Relaxed structures from a DFT study of these cases:
- rutile TiO2 with 1 Sc for Ti and 1 Cl for O in 8 formula units; lowest arrangement found, stress-free
- anatase TiO2 with 1 Sc for Ti and 1 Cl for O in 8 formula units; lowest arrangement found, stress-free
- α-PbO2-type TiO2 with 1 Sc for Ti and 1 Cl for O in 8 formula units; lowest arrangement found, stress-free

They can include metastable forms, forms that only their symmetry keeps from distorting, and reference structures, such as a clean host or a free molecule. Many lattices were held, and may come from another functional. Learned potentials proposed many of the starting structures, and made any amorphous part.

A crystal, started in the rutile structure (ScTi7O15Cl), loosely relaxed in PBEsol with the lattice free:
{"group": "Cm", "cell": {"a": 13.837, "b": 6.409, "c": 6.985, "beta": 119.74}, "sites": [["Cl", "2a", 0.4954, 0, 0.2188], ["O", "2a", 0.001, 0, 0.3254], ["O", "2a", 0.0026, 0, 0.701], ["O", "2a", 0.239, 0, 0.55], ["O", "2a", 0.2433, 0.5, 0.436], ["O", "2a", 0.2506, 0, 0.9309], ["O", "2a", 0.2598, 0.5, 0.0821], ["O", "2a", 0.4999, 0, 0.8295], ["O", "4b", 0.115, 0.2002, 0.1063], ["O", "4b", 0.1273, 0.3069, 0.647], ["O", "4b", 0.37, 0.3066, 0.8556], ["O", "4b", 0.3841, 0.2004, 0.4161], ["Sc", "2a", 0.2509, 0, 0.2376], ["Ti", "2a", 0.0001, 0.5, 0.5693], ["Ti", "2a", 0.1207, 0, 0.619], ["Ti", "2a", 0.1383, 0.5, 0.1179], ["Ti", "2a", 0.2472, 0.5, 0.7033], ["Ti", "2a", 0.3533, 0, 0.8352], ["Ti", "2a", 0.3819, 0.5, 0.3715], ["Ti", "2a", 0.4988, 0.5, 0.9601]]}

A crystal, started in the rutile structure (ScTi7O15Cl), relaxed in PBEsol with the lattice free:
{"group": "Cm", "cell": {"a": 9.432, "b": 12.03, "c": 6.435, "beta": 132.94}, "sites": [["Cl", "2a", 0.0434, 0, 0.3016], ["O", "2a", 0.0654, 0.5, 0.3191], ["O", "2a", 0.4305, 0, 0.6829], ["O", "2a", 0.4363, 0.5, 0.6862], ["O", "4b", 0.0691, 0.248, 0.3229], ["O", "4b", 0.2359, 0.3763, 0.1809], ["O", "4b", 0.2369, 0.3761, 0.7961], ["O", "4b", 0.2694, 0.1371, 0.2213], ["O", "4b", 0.271, 0.1372, 0.8263], ["O", "4b", 0.4457, 0.2644, 0.6983], ["Sc", "2a", 0.2473, 0, 0.0009], ["Ti", "2a", 0.1969, 0.5, 0.9334], ["Ti", "4b", 0.2503, 0.3832, 0.4935], ["Ti", "4b", 0.2901, 0.1465, 0.5447], ["Ti", "4b", 0.2975, 0.2513, 0.0519]]}

A crystal, started in the rutile structure (ScTi7O15Cl), relaxed in r2SCAN+rVV10 with the lattice free:
{"group": "Cm", "cell": {"a": 9.41, "b": 12.084, "c": 6.427, "beta": 133.03}, "sites": [["Cl", "2a", 0.0442, 0, 0.3], ["O", "2a", 0.0655, 0.5, 0.3183], ["O", "2a", 0.4313, 0, 0.6835], ["O", "2a", 0.4366, 0.5, 0.6873], ["O", "4b", 0.0687, 0.248, 0.3217], ["O", "4b", 0.2354, 0.3763, 0.1808], ["O", "4b", 0.236, 0.3764, 0.7947], ["O", "4b", 0.2702, 0.1372, 0.2218], ["O", "4b", 0.2711, 0.1373, 0.8254], ["O", "4b", 0.4479, 0.2642, 0.7002], ["Sc", "2a", 0.2483, 0, 0.0014], ["Ti", "2a", 0.1969, 0.5, 0.9387], ["Ti", "4b", 0.2504, 0.3833, 0.4967], ["Ti", "4b", 0.2903, 0.1471, 0.544], ["Ti", "4b", 0.2945, 0.2512, 0.0481]]}

A crystal, started in the rutile structure (ScTi7O15Cl), relaxed in LDA with the lattice free:
{"group": "Cm", "cell": {"a": 9.296, "b": 11.973, "c": 6.383, "beta": 133.27}, "sites": [["Cl", "2a", 0.044, 0, 0.3036], ["O", "2a", 0.0647, 0.5, 0.3185], ["O", "2a", 0.4288, 0, 0.6808], ["O", "2a", 0.4385, 0.5, 0.6883], ["O", "4b", 0.0691, 0.2477, 0.3228], ["O", "4b", 0.2342, 0.3766, 0.1794], ["O", "4b", 0.2366, 0.3762, 0.7945], ["O", "4b", 0.2696, 0.1365, 0.222], ["O", "4b", 0.2723, 0.137, 0.8263], ["O", "4b", 0.4525, 0.265, 0.704], ["Sc", "2a", 0.2495, 0, 0.0022], ["Ti", "2a", 0.1978, 0.5, 0.9372], ["Ti", "4b", 0.2505, 0.3828, 0.4959], ["Ti", "4b", 0.289, 0.2509, 0.0432], ["Ti", "4b", 0.2906, 0.1471, 0.5445]]}

A crystal, started in the columbite structure (1 Cl, 15 O, 1 Sc and 7 Ti atoms), loosely relaxed in PBEsol with the lattice free:
24
Lattice="0.0676 -0.1294 4.9731 4.4207 5.4331 -0.082 -5.0201 5.929 -0.2084" pbc="T T T"
Cl -1.52 7.942 0.127
O -1.441 2.247 0.196
O 3.511 4.91 0.226
O -1.306 4.943 0.342
Ti -0.251 1.125 0.96
Ti -2.636 3.853 1.23
Sc 2.165 3.886 1.296
Ti -0.23 6.286 1.282
O 1.116 2.056 1.931
O 0.913 7.683 1.922
O -3.794 4.99 1.998
O 0.697 4.952 2.148
O 3.168 6.176 2.51
O -1.529 6.441 2.599
O -1.746 9.227 2.711
O -1.448 3.473 2.793
Ti -2.842 7.582 3.165
Ti 2.031 7.231 3.453
Ti -0.282 10.103 3.561
Ti -0.122 4.39 3.821
O -3.978 6.487 4.21
O 0.934 9.017 4.398
O 1.104 3.285 4.473
O 0.803 6.09 4.484

A crystal, started in the columbite structure (1 Cl, 15 O, 1 Sc and 7 Ti atoms), loosely relaxed in PBEsol with the lattice free:
24
Lattice="0.1007 -0.1196 5.0291 4.4618 5.4787 -0.0402 -5.0538 5.9701 -0.2284" pbc="T T T"
Cl -1.545 8.03 0.147
O -1.44 2.23 0.341
O 3.458 4.969 0.26
O -1.337 4.971 0.46
Ti -0.228 1.109 0.997
Sc 2.065 3.904 1.279
Ti -2.644 3.878 1.376
Ti -0.24 6.364 1.401
O 1.101 2.063 1.996
O -3.865 5.01 2.065
O 0.944 7.702 2.122
O 0.669 5 2.253
O 3.348 6.08 2.668
O -1.576 6.529 2.674
O -1.905 9.347 2.733
O -1.471 3.521 2.953
Ti -2.868 7.702 3.224
Ti -0.783 10.748 3.284
Ti 1.842 7.596 3.831
Ti -0.142 4.484 3.95
O -4.037 6.634 4.27
O 1.066 3.347 4.57
O 0.781 6.148 4.657
O 1.053 8.917 4.698

A crystal, started in the columbite structure (1 Cl, 15 O, 1 Sc and 7 Ti atoms), loosely relaxed in PBEsol with the lattice free:
24
Lattice="-0.0428 0.0368 4.9574 4.8789 5.8846 0.0015 -4.5054 5.576 0.0807" pbc="T T T"
O 3.839 5.399 0.271
O -0.961 7.783 0.326
O -1 4.956 0.4
O -1.171 2.253 0.551
Ti 2.198 4.772 0.751
Ti -2.166 3.814 1.226
Ti 0.089 1.132 1.37
Ti 0.211 6.905 1.436
O 1.482 8.003 2.075
O 1.256 2.17 2.207
O -3.412 4.988 2.166
O 1.086 5.226 2.182
Cl -0.966 9.346 2.715
O -1.204 3.584 2.929
O 3.912 6.591 2.852
O -0.923 6.437 2.984
Ti -0.116 4.796 3.698
Sc 2.543 7.726 3.829
Ti 0.592 10.846 3.844
Ti -2.197 7.573 3.892
O 1.32 3.689 4.513
O 1.543 9.449 4.637
O -3.393 6.394 4.705
O 1.282 6.288 4.843

A crystal, started in the columbite structure (1 Cl, 15 O, 1 Sc and 7 Ti atoms), relaxed in PBEsol with the lattice free:
24
Lattice="-0.0806 0.0042 4.9744 4.5105 5.4718 -0.0701 -4.8524 5.755 0.0797" pbc="T T T"
O -1.012 5.001 0.297
O -1.317 2.104 0.4
O 3.413 4.813 0.405
O -1.475 7.773 0.362
Ti -0.078 6.702 0.894
Ti -0.17 0.923 1.281
Sc -2.506 3.932 1.303
Ti 2.187 3.807 1.41
O 1.036 7.664 2.013
O 1.132 2.118 2.139
O 0.932 4.902 2.094
O -3.992 5.064 2.242
Cl -1.517 6.207 2.74
O 3.338 6.188 2.833
O -1.335 3.436 2.979
O -1.679 9.143 3.028
Ti 2.203 7.39 3.615
Ti -0.094 4.543 3.788
Ti -0.278 10.233 3.796
Ti -2.886 7.761 3.956
O 0.878 6.24 4.411
O 0.892 9.022 4.482
O 1.083 3.41 4.699
O -3.921 6.382 4.723

A crystal, started in the columbite structure (1 Cl, 15 O, 1 Sc and 7 Ti atoms), loosely relaxed in r2SCAN+rVV10 with the lattice free:
24
Lattice="-0.0814 0.0022 4.9822 4.5185 5.48 -0.073 -4.8427 5.7484 0.0786" pbc="T T T"
O -1.004 5.006 0.288
O -1.311 2.111 0.401
O 3.415 4.828 0.4
O -1.465 7.787 0.366
Ti -0.065 6.708 0.893
Ti -0.17 0.926 1.288
Sc -2.492 3.929 1.297
Ti 2.2 3.807 1.404
O 1.044 7.67 2.013
O 1.125 2.125 2.149
O 0.945 4.902 2.094
O -3.986 5.057 2.247
Cl -1.507 6.207 2.74
O 3.345 6.191 2.838
O -1.324 3.428 2.983
O -1.664 9.137 3.026
Ti 2.209 7.394 3.619
Ti -0.085 4.539 3.789
Ti -0.27 10.227 3.793
Ti -2.88 7.744 3.962
O 0.894 6.239 4.422
O 0.902 9.016 4.483
O 1.085 3.405 4.701
O -3.903 6.369 4.739

A crystal, started in the columbite structure (1 Cl, 15 O, 1 Sc and 7 Ti atoms), loosely relaxed in LDA with the lattice free:
24
Lattice="-0.0759 0.0089 4.9351 4.4952 5.4213 -0.0602 -4.7791 5.6552 0.0813" pbc="T T T"
O -0.989 4.929 0.282
O -1.301 2.08 0.405
O 3.407 4.763 0.399
O -1.429 7.672 0.391
Ti -0.019 6.588 0.911
Ti -0.142 0.917 1.302
Sc -2.454 3.865 1.278
Ti 2.198 3.765 1.392
O 1.065 7.572 2.011
O 1.126 2.111 2.132
O 0.931 4.876 2.05
O -3.93 4.985 2.216
Cl -1.488 6.118 2.713
O 3.344 6.112 2.833
O -1.298 3.381 2.941
O -1.617 9.014 3.017
Ti 2.209 7.327 3.615
Ti -0.069 4.487 3.742
Ti -0.242 10.11 3.78
Ti -2.804 7.643 3.954
O 0.906 6.152 4.376
O 0.937 8.891 4.441
O 1.089 3.381 4.676
O -3.842 6.274 4.697
